Relaxed structures from a DFT study of interstitial Ru in ScAl7N8 (Cm)

They can include metastable forms and reference structures, such as a clean host or a free molecule. Learned potentials proposed many of the starting structures, and made any amorphous part.

A periodic cell (Al56N64RuSc8, atomic moments summing to 1.8 μB), relaxed in r2SCAN:
129
Lattice="-10.0372 -6.3218 -0.0035 10.0372 -6.3218 0.0035 0.0141 -6.3218 10.9645" pbc="T T T"
N -2.977 -9.485 0.004
Al 0.023 -9.488 0.016
N 1.966 -9.474 0.015
Sc 5.011 -9.485 0.001
N -7.99 -6.309 -0.003
Al -5.011 -6.309 0.034
N -3.055 -6.311 0.027
Sc -0.011 -6.313 0.013
Al 5.043 -6.314 0.029
N 6.997 -6.318 0.022
N -2.955 -3.151 0.005
Al 0.024 -3.153 0.038
N 1.97 -3.151 0.029
Sc 4.99 -3.147 0.006
Al 2.524 -11.065 0.95
Al -2.469 -11.046 0.94
N -0.626 -8.006 0.943
Al -7.512 -7.874 0.949
Al -2.5 -7.918 0.925
Al 2.562 -7.879 0.921
Al -2.476 -4.712 0.94
Al 2.544 -4.743 0.943
N -0.587 -10.974 0.976
Al 7.571 -7.911 0.951
N -5.633 -7.793 0.989
N 4.441 -7.811 0.969
N -5.634 -4.827 0.99
N 4.424 -4.822 0.976
N -0.595 -4.633 0.992
N -0.584 -1.667 1
Al -4.956 -11.065 2.717
N -3.073 -11.072 2.737
Al 0.008 -11.063 2.741
Al 5.003 -11.058 2.745
Al -0.017 -7.957 2.669
Al -5.036 -7.884 2.741
N -3.137 -7.901 2.733
N 1.953 -7.906 2.701
Al 5.075 -7.89 2.725
N -3.133 -4.725 2.737
N 1.921 -11.044 2.767
Al -10.022 -7.916 2.76
N -8.107 -7.906 2.768
N 6.972 -7.898 2.751
Al 0.03 -4.718 2.75
N 1.944 -4.709 2.755
N -0.675 -9.507 3.508
Al -2.535 -6.315 3.531
N 4.5 -6.313 3.465
Al -2.538 -9.488 3.619
Al 7.523 -9.477 3.645
N -5.647 -6.311 3.565
N -0.661 -6.292 3.559
Al 2.655 -6.251 3.61
N -0.63 -3.165 3.566
Al -2.483 -12.643 3.673
N -0.546 -12.646 3.674
Al 2.493 -12.633 3.658
Al -7.459 -9.475 3.665
N -5.544 -9.483 3.657
Al 2.564 -9.47 3.662
N 4.477 -9.465 3.66
Ru 0.922 -7.441 4.839
Al 0.008 -12.666 5.522
N -3.011 -12.647 5.479
N 1.968 -12.637 5.506
Sc -0.087 -9.561 5.489
N -7.94 -9.465 5.496
Al -4.978 -9.463 5.501
N -3.04 -9.496 5.477
N 2.087 -9.49 5.512
Al 5.037 -9.482 5.502
N 6.961 -9.456 5.48
Sc -4.96 -6.306 5.473
N -2.816 -6.299 5.486
N 2.625 -6.254 5.543
Sc 4.861 -6.307 5.496
Sc 0.022 -3.177 5.495
Al -0.84 -6.226 5.57
Al -2.505 -14.187 6.42
Al 2.563 -14.213 6.43
Al -2.52 -11.115 6.437
Al 2.553 -11.055 6.438
N -0.605 -14.156 6.468
N -0.63 -11.217 6.509
Al -7.38 -10.996 6.463
N 4.456 -10.993 6.471
N -5.499 -10.882 6.526
Al 7.446 -10.932 6.516
N 4.54 -8.055 6.532
Al -2.556 -7.987 6.492
N -5.573 -7.95 6.46
N -0.704 -7.864 6.54
Al 2.687 -7.914 6.509
N -0.736 -4.718 6.558
Al 0.019 -14.207 8.229
N 1.936 -14.202 8.236
Al -10.009 -11.072 8.24
N -8.104 -11.062 8.234
Al 0.024 -11.086 8.243
N 1.938 -11.07 8.245
Al 0.04 -7.877 8.234
Al -4.948 -14.246 8.267
N -3.052 -14.236 8.264
Al 5.016 -14.233 8.254
Al -4.954 -11.023 8.264
N -3.057 -11.042 8.273
Al 5.004 -11.038 8.261
N 6.9 -11.031 8.295
N -3.122 -7.919 8.277
N 1.945 -7.876 8.261
N -5.662 -9.47 9.045
N 4.372 -9.475 9.049
N -0.64 -6.315 9.02
Al 2.497 -15.795 9.131
Al -7.451 -12.627 9.139
N -5.532 -12.633 9.15
Al -2.495 -12.64 9.142
N -0.615 -12.649 9.051
Al 2.566 -12.637 9.144
Al 7.514 -12.638 9.136
Al 2.493 -9.473 9.141
Al -2.432 -15.794 9.165
N -0.521 -15.804 9.153
N 4.477 -12.637 9.155
Al -2.423 -9.479 9.16
N -0.51 -9.477 9.158
N 2.071 -12.631 10.964
Sc 10.03 -12.646 10.957

A periodic cell (Al56N64RuSc8, charge -2), relaxed in r2SCAN:
129
Lattice="-10.0372 -6.3218 -0.0035 10.0372 -6.3218 0.0035 0.0141 -6.3218 10.9645" pbc="T T T"
Sc -5.017 -9.482 0.032
N -2.954 -9.484 0.017
Al 0.024 -9.484 0.02
N 1.991 -9.484 0.007
Al -4.992 -6.341 0.005
N -3.052 -6.306 0.039
Sc 0.003 -6.319 0.002
Al 5.047 -6.305 0.008
N 6.987 -6.342 0.044
N -2.984 -3.163 0.01
Al 0.006 -3.163 0.044
N 1.952 -3.162 0.039
Sc 0.004 -0.006 0.004
Al -2.495 -11.058 0.937
Al 2.552 -11.104 0.905
Al -7.475 -7.894 0.943
Al -2.495 -7.911 0.937
Al 2.552 -7.863 0.903
Al 2.562 -4.752 0.945
N -0.619 -10.97 0.959
N -0.618 -7.999 0.958
Al 7.549 -7.923 0.961
N -5.601 -7.802 1.01
N 4.425 -7.784 0.951
N -5.612 -4.861 0.951
N 4.437 -4.842 1.01
Al -2.489 -4.725 0.957
N -0.605 -4.661 0.977
N -0.604 -1.664 0.978
Al -0.048 -11.086 2.712
N 1.834 -11.122 2.671
Al -9.967 -7.92 2.72
N -8.067 -7.904 2.745
Al -0.048 -7.884 2.711
Al 5.013 -7.903 2.728
N 1.834 -7.846 2.669
Al -5.023 -4.74 2.729
Al 0.07 -4.726 2.721
N 1.97 -4.74 2.747
N -3.088 -11.089 2.756
Al -5.003 -7.86 2.782
N -3.087 -7.882 2.754
N 6.929 -7.914 2.761
Al 5.033 -4.783 2.783
N -3.106 -4.734 2.756
Al 2.324 -9.483 3.39
N 4.175 -9.481 3.357
N -0.522 -3.163 3.433
N -0.635 -9.485 3.511
N -0.542 -12.665 3.64
Al 2.505 -12.638 3.646
Al -2.539 -9.485 3.634
Al 7.616 -9.485 3.629
N 4.385 -6.36 3.581
N -5.648 -6.284 3.583
N -0.539 -6.304 3.637
Al 2.501 -6.328 3.643
Al -2.449 -12.668 3.659
Al -7.476 -9.483 3.673
N -5.54 -9.483 3.658
Al -2.445 -6.305 3.655
Al 4.017 -9.478 5.217
Sc -0.014 -9.487 5.445
N 2.083 -9.481 5.362
N 7.762 -9.482 5.44
N 1.921 -12.651 5.467
N -2.845 -12.59 5.474
Al -0.002 -12.645 5.504
Sc 5.125 -12.432 5.523
N -7.984 -9.482 5.477
Al -4.999 -9.48 5.512
N -3.016 -9.488 5.495
Sc 9.861 -9.484 5.487
Sc 5.107 -6.518 5.52
N -2.829 -6.395 5.469
Al -0.004 -6.327 5.502
N 1.921 -6.315 5.465
Ru 5.892 -9.518 6.258
Al -2.386 -14.17 6.436
Al 2.557 -14.236 6.394
Al -2.453 -11.061 6.426
Al 7.658 -11.135 6.437
Al -7.486 -11.049 6.39
N -5.575 -11.031 6.422
N -5.57 -7.927 6.421
Al -2.449 -7.917 6.427
N -0.494 -14.056 6.543
N -0.549 -11.117 6.48
Al 2.377 -11.132 6.483
N 4.172 -10.95 6.548
N 4.176 -8.005 6.54
N -0.544 -7.856 6.481
Al 2.376 -7.832 6.482
N -0.49 -4.914 6.541
N 1.988 -14.197 8.244
N -8.05 -11.093 8.241
Al -4.989 -11.075 8.194
N -3.068 -11.05 8.241
Al 5.088 -10.957 8.209
Al 5.083 -8.016 8.202
Al -4.987 -7.894 8.194
N -3.066 -7.921 8.241
N -3.02 -14.213 8.337
Al 0.077 -14.185 8.257
Al -9.961 -11.107 8.254
Al -0.015 -11.073 8.268
N 1.863 -11.073 8.288
Al -0.012 -7.899 8.268
N 1.866 -7.897 8.288
N 7.025 -11.081 8.352
N -5.615 -9.484 8.994
N -0.468 -15.806 9.149
Al 2.538 -15.806 9.101
Al -7.425 -12.664 9.128
N -5.516 -12.678 9.123
N -0.626 -12.631 9.063
Al 2.612 -12.626 9.13
N 4.522 -12.614 9.127
Al 2.485 -9.485 9.148
N 4.342 -9.484 9.123
N -0.621 -6.341 9.063
Al -2.398 -15.807 9.157
Al 7.538 -12.659 9.167
Al -2.504 -12.635 9.161
Al -2.467 -9.486 9.154
N -0.562 -9.485 9.173
N -7.949 -12.666 10.941
N 2.087 -12.623 10.943
Sc 4.995 -15.806 10.954

A periodic cell (Al56N64RuSc8, charge -1, atomic moments summing to 0.8 μB), relaxed in r2SCAN:
129
Lattice="-10.0372 -6.3218 -0.0035 10.0372 -6.3218 0.0035 0.0141 -6.3218 10.9645" pbc="T T T"
Sc -5.043 -9.483 0.034
N -2.977 -9.483 0.008
Al 0.005 -9.483 0.023
N 1.97 -9.483 0.007
Al -5.008 -6.339 0.008
N -3.068 -6.306 0.04
Sc -0.019 -6.316 0.006
Al 5.028 -6.306 0.012
N 6.969 -6.338 0.043
Sc 10.018 -6.329 0.009
N -2.998 -3.161 0.014
Al -0.008 -3.161 0.047
N 1.94 -3.161 0.042
Al -2.513 -11.055 0.94
Al 2.531 -11.105 0.902
Al -7.497 -7.892 0.948
Al -2.513 -7.911 0.94
Al 2.531 -7.862 0.902
N -5.632 -4.86 0.948
N -0.639 -10.969 0.959
N -0.639 -7.997 0.959
Al 7.532 -7.923 0.966
N -5.62 -7.801 1.01
N 4.405 -7.784 0.952
Al 2.54 -4.753 0.951
N 4.417 -4.843 1.013
Al -2.505 -4.721 0.964
N -0.621 -4.656 0.987
N -0.621 -1.666 0.986
Al -0.07 -11.086 2.712
N 1.813 -11.123 2.67
Al 4.994 -11.065 2.723
Al -9.992 -7.921 2.727
Al -0.07 -7.881 2.713
Al 4.993 -7.902 2.723
N 1.813 -7.845 2.67
Al 0.045 -4.724 2.731
N -3.104 -11.086 2.762
N -8.093 -7.909 2.752
Al -5.02 -7.865 2.778
N -3.104 -7.881 2.762
N 6.911 -7.911 2.773
Al 5.017 -4.779 2.781
N -3.126 -4.733 2.77
N 1.945 -4.736 2.755
Al 2.3 -9.484 3.38
N 4.157 -9.483 3.354
N -0.649 -9.484 3.515
N -0.555 -3.161 3.462
Al 2.484 -12.639 3.638
Al -2.551 -9.484 3.638
Al 7.584 -9.483 3.644
N 4.369 -6.357 3.581
N -5.668 -6.288 3.578
Al 2.484 -6.329 3.638
Al -2.47 -12.662 3.666
N -0.562 -12.663 3.651
Al -7.491 -9.483 3.675
N -5.559 -9.483 3.661
Al -2.47 -6.304 3.667
N -0.562 -6.303 3.651
Al 3.993 -9.483 5.2
Sc -0.033 -9.483 5.447
N 2.074 -9.483 5.366
N -2.877 -12.601 5.495
Al 0.006 -12.63 5.499
N 1.928 -12.644 5.472
Sc 5.074 -12.468 5.515
N -7.993 -9.484 5.485
Al -5.01 -9.483 5.508
N -3.035 -9.483 5.497
N 7.725 -9.482 5.492
Sc 9.891 -9.483 5.494
Sc 5.073 -6.498 5.515
N -2.876 -6.365 5.495
Al 0.007 -6.336 5.499
N 1.928 -6.323 5.471
Ru 5.893 -9.485 6.208
Al 2.543 -14.237 6.401
Al -7.494 -11.052 6.398
Al -2.471 -11.052 6.431
N -5.587 -11.031 6.422
N -5.586 -7.934 6.422
Al -2.47 -7.914 6.432
Al -2.346 -14.126 6.483
N -0.478 -14.054 6.531
Al 7.692 -11.161 6.487
N -0.567 -11.118 6.478
Al 2.379 -11.124 6.486
N 4.191 -10.935 6.534
N 4.192 -8.031 6.534
N -0.566 -7.848 6.478
Al 2.379 -7.842 6.487
N -0.477 -4.912 6.531
N 1.977 -14.196 8.247
N -8.06 -11.092 8.243
Al -5.001 -11.073 8.197
N -3.083 -11.046 8.243
Al 5.058 -10.967 8.216
Al 5.059 -8 8.216
Al -5 -7.894 8.197
N -3.082 -7.921 8.243
N -3.038 -14.205 8.315
Al 0.073 -14.184 8.263
Al -9.964 -11.104 8.259
Al -0.028 -11.071 8.266
N 1.856 -11.07 8.283
N 6.999 -11.082 8.32
Al -0.027 -7.895 8.266
N 1.856 -7.897 8.283
N -5.629 -9.484 8.991
N -0.491 -15.805 9.144
Al 2.527 -15.805 9.107
Al -7.443 -12.664 9.133
N -5.532 -12.678 9.124
N -0.641 -12.634 9.058
Al 2.594 -12.624 9.136
N 4.505 -12.611 9.127
N 4.336 -9.483 9.111
N -0.641 -6.332 9.057
Al -2.417 -15.805 9.154
Al 7.517 -12.664 9.168
Al -2.52 -12.624 9.166
Al -2.478 -9.483 9.158
N -0.571 -9.483 9.174
Al 2.471 -9.483 9.153
N -7.972 -12.667 10.941
N 2.066 -12.622 10.944
Sc 4.981 -15.805 10.953

A periodic cell (Al56N64RuSc8, charge -1, atomic moments summing to 0.9 μB), relaxed in r2SCAN:
129
Lattice="-10.0372 -6.3218 -0.0035 10.0372 -6.3218 0.0035 0.0141 -6.3218 10.9645" pbc="T T T"
N -2.937 -9.47 0.025
Al -4.988 -6.332 0.009
N -3.022 -6.328 0.014
Sc -0.007 -6.334 0.011
Al 5.061 -6.326 0.013
N 7.014 -6.323 0.025
Al 0.03 -3.167 0.022
Al 0.044 -9.469 0.06
Al 2.54 -11.093 0.915
Al -2.443 -11.046 0.942
Al -7.505 -7.898 0.92
Al 2.584 -7.919 0.872
Al 7.589 -7.922 0.939
N 4.469 -7.832 0.929
Al 2.557 -4.753 0.902
N 4.444 -4.829 0.947
Al -2.451 -4.725 0.932
N -0.564 -10.98 0.982
N -0.561 -7.993 1.04
Al -2.439 -7.919 0.961
N -5.624 -7.811 0.966
N -5.616 -4.85 0.956
N -0.576 -4.65 0.994
N -0.569 -1.682 0.989
N 2.027 -7.974 2.641
Al -4.939 -11.075 2.699
N -3.047 -11.067 2.736
N 1.944 -11.078 2.727
N -8.099 -7.935 2.741
Al -5.026 -7.911 2.721
N -3.132 -7.916 2.742
Al 5.1 -7.906 2.689
N 6.997 -7.902 2.735
Al -5.014 -4.759 2.708
N -3.121 -4.738 2.718
N 1.96 -4.73 2.693
Al 0.031 -11.06 2.752
Al 0.09 -7.912 2.837
Al 0.037 -4.759 2.778
Al 0.024 -1.618 2.76
N 4.523 -6.333 3.425
N -0.619 -9.516 3.55
N -5.642 -6.33 3.522
Al -2.555 -6.325 3.546
Al 2.653 -6.338 3.492
Al 2.5 -12.66 3.623
Al -7.461 -9.514 3.635
N -5.55 -9.503 3.634
Al -2.485 -9.489 3.637
Al 2.61 -9.502 3.606
N 4.513 -9.488 3.607
Al 7.52 -9.486 3.64
N -0.711 -6.308 3.609
N -0.627 -3.185 3.573
N -0.519 -12.658 3.654
Al -2.451 -12.644 3.66
Ru 0.906 -6.817 5.093
N 2.233 -9.586 5.446
N 2.011 -12.671 5.483
N -2.964 -12.619 5.47
Al 0.032 -12.621 5.499
N -7.934 -9.496 5.471
Al -4.992 -9.486 5.479
N -3.078 -9.489 5.461
Al 4.99 -9.475 5.465
N 6.907 -9.406 5.451
Sc 0.127 -9.336 5.453
Sc -5.021 -6.335 5.452
N -2.917 -6.256 5.508
N 2.737 -6.301 5.49
Sc 4.892 -6.321 5.47
Sc 0.016 -3.228 5.51
Al -1.029 -6.08 5.725
Al 2.557 -14.253 6.407
Al -2.479 -14.173 6.398
N -0.572 -14.132 6.439
Al -2.446 -11.069 6.393
N -0.549 -11.095 6.43
Al 2.592 -11.103 6.415
Al -7.382 -11.033 6.428
Al 2.659 -7.991 6.441
N 4.512 -11.007 6.482
N -5.503 -10.901 6.509
N 4.53 -8.059 6.52
N -5.582 -7.982 6.456
Al -2.613 -7.993 6.476
N -0.79 -7.791 6.514
Al 7.254 -10.85 6.566
N -0.952 -4.56 6.688
Al -4.945 -14.254 8.242
N -3.039 -14.237 8.248
Al 0.027 -14.202 8.212
N 1.943 -14.222 8.215
Al 5.005 -14.249 8.245
N -8.123 -11.078 8.199
Al 0.04 -11.061 8.194
N 1.961 -11.085 8.219
Al -4.934 -11.036 8.231
N -3.031 -11.04 8.24
N 1.939 -7.903 8.23
Al 0.029 -7.846 8.187
Al -0.002 -17.366 8.259
Al 4.972 -11.047 8.292
N -3.136 -7.921 8.28
N 6.843 -11.016 8.375
N -0.593 -12.628 9.019
N -5.659 -9.495 9.024
N 4.362 -9.466 9.05
N -0.646 -6.305 9.02
Al 2.498 -15.823 9.101
Al 2.557 -12.657 9.127
N 4.462 -12.661 9.15
Al -7.45 -12.649 9.098
N -5.521 -12.641 9.127
Al -2.473 -12.636 9.118
Al 7.506 -12.634 9.136
Al -2.408 -9.48 9.14
N -0.499 -9.462 9.132
Al 2.49 -9.478 9.121
Al -2.414 -15.783 9.179
N -0.505 -15.77 9.196
N 2 -15.828 10.943
N -7.966 -12.656 10.926
N 2.077 -12.654 10.942
Sc -4.99 -9.509 10.932
Sc 0.003 -6.331 10.949
Sc -4.992 -15.797 10.951
N -2.917 -9.488 10.954
N 1.983 -9.489 10.963

A periodic cell (Al28N32RuSc4, charge -1, atomic moments summing to 0.9 μB), relaxed in r2SCAN:
65
Lattice="-5.0116 6.3218 5.4805 5.0116 6.3218 -5.4805 -5.0257 6.3218 -5.484" pbc="T T T"
Al 0.07 11.085 -8.27
N -0.57 9.523 -7.516
Al -2.426 9.681 -7.533
Al 2.486 9.459 -7.305
N -0.509 12.631 -7.313
Al -2.409 12.664 -7.311
Ru -3.21 8.228 -5.968
N -3.374 10.22 -5.834
Sc -4.983 6.425 -5.517
Sc -0.181 9.377 -5.502
N 1.941 9.468 -5.483
Sc -4.917 12.52 -5.463
N -2.863 12.781 -5.486
Al -4.978 15.794 -5.462
N -3.035 15.784 -5.46
Al -0.008 12.625 -5.446
Al -2.466 11.179 -4.576
N -5.574 14.256 -4.555
Al 2.455 7.906 -4.528
N -0.591 11.104 -4.504
Al -2.43 14.259 -4.518
N -5.554 17.315 -4.544
N -0.375 7.662 -4.377
N -5.728 8.03 -4.442
N -5.755 10.979 -4.433
Al -2.186 7.46 -4.18
N 1.959 4.875 -2.891
N -3.087 11.024 -2.766
Al -4.991 14.229 -2.783
N -3.061 4.728 -2.721
Al 0.047 4.733 -2.721
Al -4.993 7.918 -2.741
N 1.979 7.906 -2.674
Al -4.996 11.018 -2.745
Al 0.014 11.056 -2.727
N -3.102 14.222 -2.744
N -3.062 7.828 -2.583
Al 0.123 7.85 -2.621
N -0.654 12.608 -1.967
N -0.65 3.163 -1.876
N -0.623 6.286 -1.883
N -5.614 9.48 -1.902
Al -2.515 12.634 -1.884
Al -7.498 9.484 -1.814
Al -2.419 9.462 -1.845
N -0.514 9.456 -1.83
Al -7.403 12.599 -1.838
N -5.503 12.633 -1.833
Al -2.507 6.242 -1.718
N -3.011 12.633 -0.053
Al -0.152 3.22 -0.002
Sc -4.947 9.439 0.018
N -2.883 9.479 -0.023
N -7.851 12.464 0.033
Al -4.922 12.553 0.012
N -3.088 6.285 0.059
Al -2.395 11.086 0.843
Al -2.424 7.88 0.896
Al -2.574 4.7 0.974
N -5.569 7.803 1.014
Al -7.442 10.965 0.963
N -5.564 11.089 0.992
N -3.038 7.906 2.672
N -3.102 4.738 2.797
Al -4.969 7.877 2.794

A periodic cell (Al28N32RuSc4, charge +1, atomic moments summing to 0.9 μB), relaxed in r2SCAN:
65
Lattice="-5.0116 6.3218 5.4805 5.0116 6.3218 -5.4805 -5.0257 6.3218 -5.484" pbc="T T T"
Al 0.093 11.05 -8.292
Al -2.626 9.37 -7.486
N -0.65 9.47 -7.455
Al -2.543 12.814 -7.504
N -0.517 12.714 -7.394
Ru -1.555 11.09 -6.395
Sc -5.005 6.349 -5.48
Al 0.041 6.342 -5.467
N 2 6.364 -5.466
Al -4.982 9.524 -5.49
N -3.008 9.521 -5.491
Sc 0.123 9.469 -5.46
N 2.169 9.524 -5.526
N -2.89 12.632 -5.531
Sc -4.979 12.655 -5.516
Al -4.97 15.8 -5.463
N -3.023 15.805 -5.487
Al -2.441 7.907 -4.568
Al 2.602 7.963 -4.587
Al -2.435 14.226 -4.561
N -0.579 7.825 -4.519
N -5.563 8.042 -4.519
N -5.551 11.008 -4.497
N -5.577 14.307 -4.506
N -5.587 17.295 -4.531
N -0.562 11.141 -4.38
Al -2.515 11.074 -4.316
N -3.04 4.741 -2.761
Al 0.013 4.782 -2.788
N 1.902 4.781 -2.832
Al -0.005 7.929 -2.763
Al -4.952 7.973 -2.766
N 1.898 8.012 -2.817
N -3.049 7.944 -2.749
Al -5.01 11.072 -2.711
Al 0.072 11.088 -2.671
Al -4.967 14.243 -2.747
N -3.056 14.25 -2.748
N -3.114 11.066 -2.606
N -0.6 6.343 -1.963
Al -2.391 3.179 -1.869
N -0.473 3.175 -1.866
Al -2.487 6.339 -1.876
Al -7.511 9.522 -1.856
N -5.64 9.497 -1.947
N -0.622 12.655 -1.917
Al -2.418 9.478 -1.799
N -0.513 9.492 -1.806
Al -7.437 12.644 -1.837
N -5.531 12.673 -1.829
Al -2.496 12.682 -1.814
N -2.996 6.318 -0.019
Sc -5.002 9.487 -0.016
N -2.931 9.473 -0.002
N -7.955 12.667 -0.025
Al -4.906 6.336 0.058
Al -2.411 4.752 0.937
Al -2.431 7.902 0.901
Al -7.466 11.092 0.897
Al -2.441 11.062 0.885
N -5.599 11.17 0.94
N -5.583 7.808 0.967
N -3.037 4.775 2.748
N -3.101 7.812 2.681
Al -4.999 7.864 2.723

A periodic cell (Al28N32RuSc4, charge +3, atomic moments summing to 0.9 μB), relaxed in r2SCAN:
65
Lattice="-5.0116 6.3218 5.4805 5.0116 6.3218 -5.4805 -5.0257 6.3218 -5.484" pbc="T T T"
Sc -0.028 12.636 -10.947
Al -0.002 11.036 -8.225
Al -2.564 12.635 -7.466
N -0.659 9.476 -7.406
N -0.65 12.635 -7.402
Al -2.527 9.498 -7.312
Al -2.525 15.771 -7.312
Al -0.855 12.637 -5.597
N -2.979 6.313 -5.454
N 2.009 6.313 -5.467
N -3.032 9.452 -5.459
Sc -0.013 9.478 -5.473
N 2.051 9.478 -5.454
Sc -4.993 12.635 -5.478
N -2.817 12.636 -5.499
N -3.031 15.819 -5.46
Al 0.041 6.315 -5.428
Al -4.969 9.47 -5.414
Al -4.969 15.799 -5.414
N -0.599 7.807 -4.485
Al -2.478 7.859 -4.506
Al 2.542 7.909 -4.547
N -5.616 7.992 -4.5
N -5.504 10.962 -4.451
Al -2.578 10.991 -4.47
N -5.503 14.307 -4.451
Al -2.577 14.281 -4.469
N -5.618 17.278 -4.503
N -0.64 11.15 -4.436
N -3.113 4.736 -2.694
N 1.886 4.717 -2.747
Al -0.01 4.775 -2.732
Al -5.012 7.913 -2.741
N -3.111 7.889 -2.695
Al -0.008 7.851 -2.729
N 1.887 7.91 -2.749
Al -4.976 11.038 -2.674
N -3.066 11.025 -2.668
Al -4.974 14.234 -2.675
N -3.065 14.247 -2.667
Al -0.097 10.871 -2.604
N -0.56 12.636 -2.014
N -0.635 6.313 -1.904
N -5.669 9.473 -1.924
Al -2.489 3.204 -1.779
Al -2.528 6.312 -1.803
Al -2.488 9.425 -1.782
N -5.529 12.637 -1.792
Al -2.52 12.635 -1.831
N -0.576 3.254 -1.738
N -0.576 9.375 -1.739
Al -7.41 12.635 -1.737
Sc -5.023 9.472 0.01
N -2.959 9.47 0.023
N -2.819 6.313 0.125
Al -2.33 4.638 0.932
Al -2.329 7.989 0.932
Al -2.473 11.037 0.935
N -5.651 7.8 1.045
Al -7.491 11.089 0.975
N -5.612 11.143 0.993
Ru -4.222 6.313 1.669
N -3.107 4.768 2.739
N -3.106 7.857 2.739
Al -5.113 8.079 2.878

A periodic cell (Al28N32RuSc4, charge +2), relaxed in r2SCAN:
65
Lattice="-5.0116 6.3218 5.4805 5.0116 6.3218 -5.4805 -5.0257 6.3218 -5.484" pbc="T T T"
Al 0.023 11.047 -8.236
Al -2.494 9.509 -7.371
N -0.609 9.492 -7.427
Al -2.414 12.642 -7.332
N -0.484 12.642 -7.313
N -3.107 9.614 -5.56
N -3.106 15.67 -5.56
Sc 0.021 9.476 -5.497
N 2.093 9.486 -5.499
Sc -4.993 12.642 -5.486
N -2.92 12.642 -5.515
Al -0.038 12.642 -5.421
Al -2.631 8.115 -4.696
Al 2.586 7.915 -4.571
Al -2.462 11.106 -4.552
Al -2.462 14.178 -4.552
N -0.612 7.806 -4.523
N -5.56 8.005 -4.523
N -5.622 10.993 -4.502
N -0.59 11.125 -4.501
N -5.622 14.291 -4.502
N -5.561 17.279 -4.523
Ru -1.769 6.32 -3.651
N 1.969 4.769 -2.771
Al -4.988 7.915 -2.755
N 1.97 7.872 -2.771
Al -4.978 11.038 -2.756
N -3.076 11.045 -2.751
Al -4.978 14.246 -2.756
N -3.076 14.239 -2.751
N -3.054 4.728 -2.749
Al 0.093 4.703 -2.719
N -3.053 7.912 -2.748
Al 0.094 7.937 -2.719
Al 0.042 11.08 -2.745
N -0.615 12.642 -1.967
N -0.521 3.157 -1.851
N -0.637 6.32 -1.914
Al -7.505 9.454 -1.891
N -5.621 9.47 -1.947
N -0.521 9.484 -1.851
Al -7.425 12.642 -1.855
N -5.52 12.642 -1.853
Al -2.491 12.642 -1.888
Al -2.418 3.14 -1.847
Al -2.418 9.5 -1.846
Al -2.668 6.321 -1.586
Al -4.897 12.643 -0.074
Al -0.026 3.203 -0.009
Al -0.026 9.437 -0.008
Sc -4.99 9.486 -0.016
N -2.919 9.477 -0.019
N -7.954 12.642 -0.011
N -2.986 12.642 -0.02
Sc -0.01 12.642 -0.036
N -3.11 6.32 0.155
Al -7.64 10.847 0.784
Al -2.426 11.048 0.909
Al -2.466 4.713 0.981
N -5.602 7.837 0.98
Al -2.466 7.927 0.981
N -5.624 11.156 0.957
Al -4.97 7.882 2.735
N -3.064 4.742 2.778
N -3.064 7.899 2.778

A periodic cell (Al28N32RuSc4, charge +4, net moment 2 μB), relaxed in HSE06:
65
Lattice="-5.0116 6.3218 5.4805 5.0116 6.3218 -5.4805 -5.0257 6.3218 -5.484" pbc="T T T"
Al 0.202 11.185 -8.211
N -0.445 9.481 -7.541
N -0.526 12.63 -7.316
Al -2.43 12.66 -7.308
Al -3.385 9.481 -7.144
N -2.96 6.333 -5.488
Al -0.021 6.384 -5.485
N 1.927 6.436 -5.549
Sc -0.001 9.481 -5.505
N 2.095 9.481 -5.513
N -2.96 12.629 -5.488
Al -0.022 12.578 -5.485
Sc -5.019 12.665 -5.47
Al -4.902 15.803 -5.539
N -3.005 15.803 -5.486
Sc -5.019 18.94 -5.47
N -3.151 9.481 -5.354
Al -5.111 9.481 -5.276
Al -2.417 14.202 -4.597
N -5.627 7.928 -4.465
Al -2.486 7.896 -4.506
N -0.603 7.856 -4.502
Al 2.537 7.937 -4.533
N -5.627 11.034 -4.465
Al -2.486 11.066 -4.506
N -0.603 11.106 -4.502
N -5.675 14.363 -4.443
N -5.675 17.242 -4.443
Ru -6.71 15.803 -3.423
N -2.96 4.726 -2.77
N 1.954 4.724 -2.766
Al -0.037 4.837 -2.792
N -2.96 14.236 -2.77
Al -4.98 7.921 -2.713
N -3.072 7.916 -2.683
Al 0.045 7.902 -2.75
N 1.942 7.878 -2.734
Al -4.98 11.041 -2.713
N -3.072 11.046 -2.683
Al 0.044 11.06 -2.75
Al -4.809 14.099 -2.73
Al -2.463 6.327 -1.871
N -0.587 6.345 -1.915
Al -7.511 9.481 -1.877
N -5.631 9.481 -1.938
Al -2.463 12.635 -1.871
N -0.587 12.618 -1.914
Al -2.38 3.159 -1.832
N -0.347 3.159 -1.807
Al -2.402 9.481 -1.824
N -0.507 9.481 -1.815
Al -7.441 12.624 -1.827
N -5.537 12.654 -1.835
N -3.085 6.204 -0.068
Sc -5.014 9.481 -0.027
N -2.897 9.481 0.125
Al -2.645 7.698 0.813
Al -2.646 11.264 0.813
Al -2.475 4.703 0.947
N -5.545 7.788 0.933
Al -7.428 11.082 0.883
N -5.545 11.174 0.933
N -3.07 4.762 2.746
Al -5.048 7.803 2.689
N -3.058 7.916 2.715
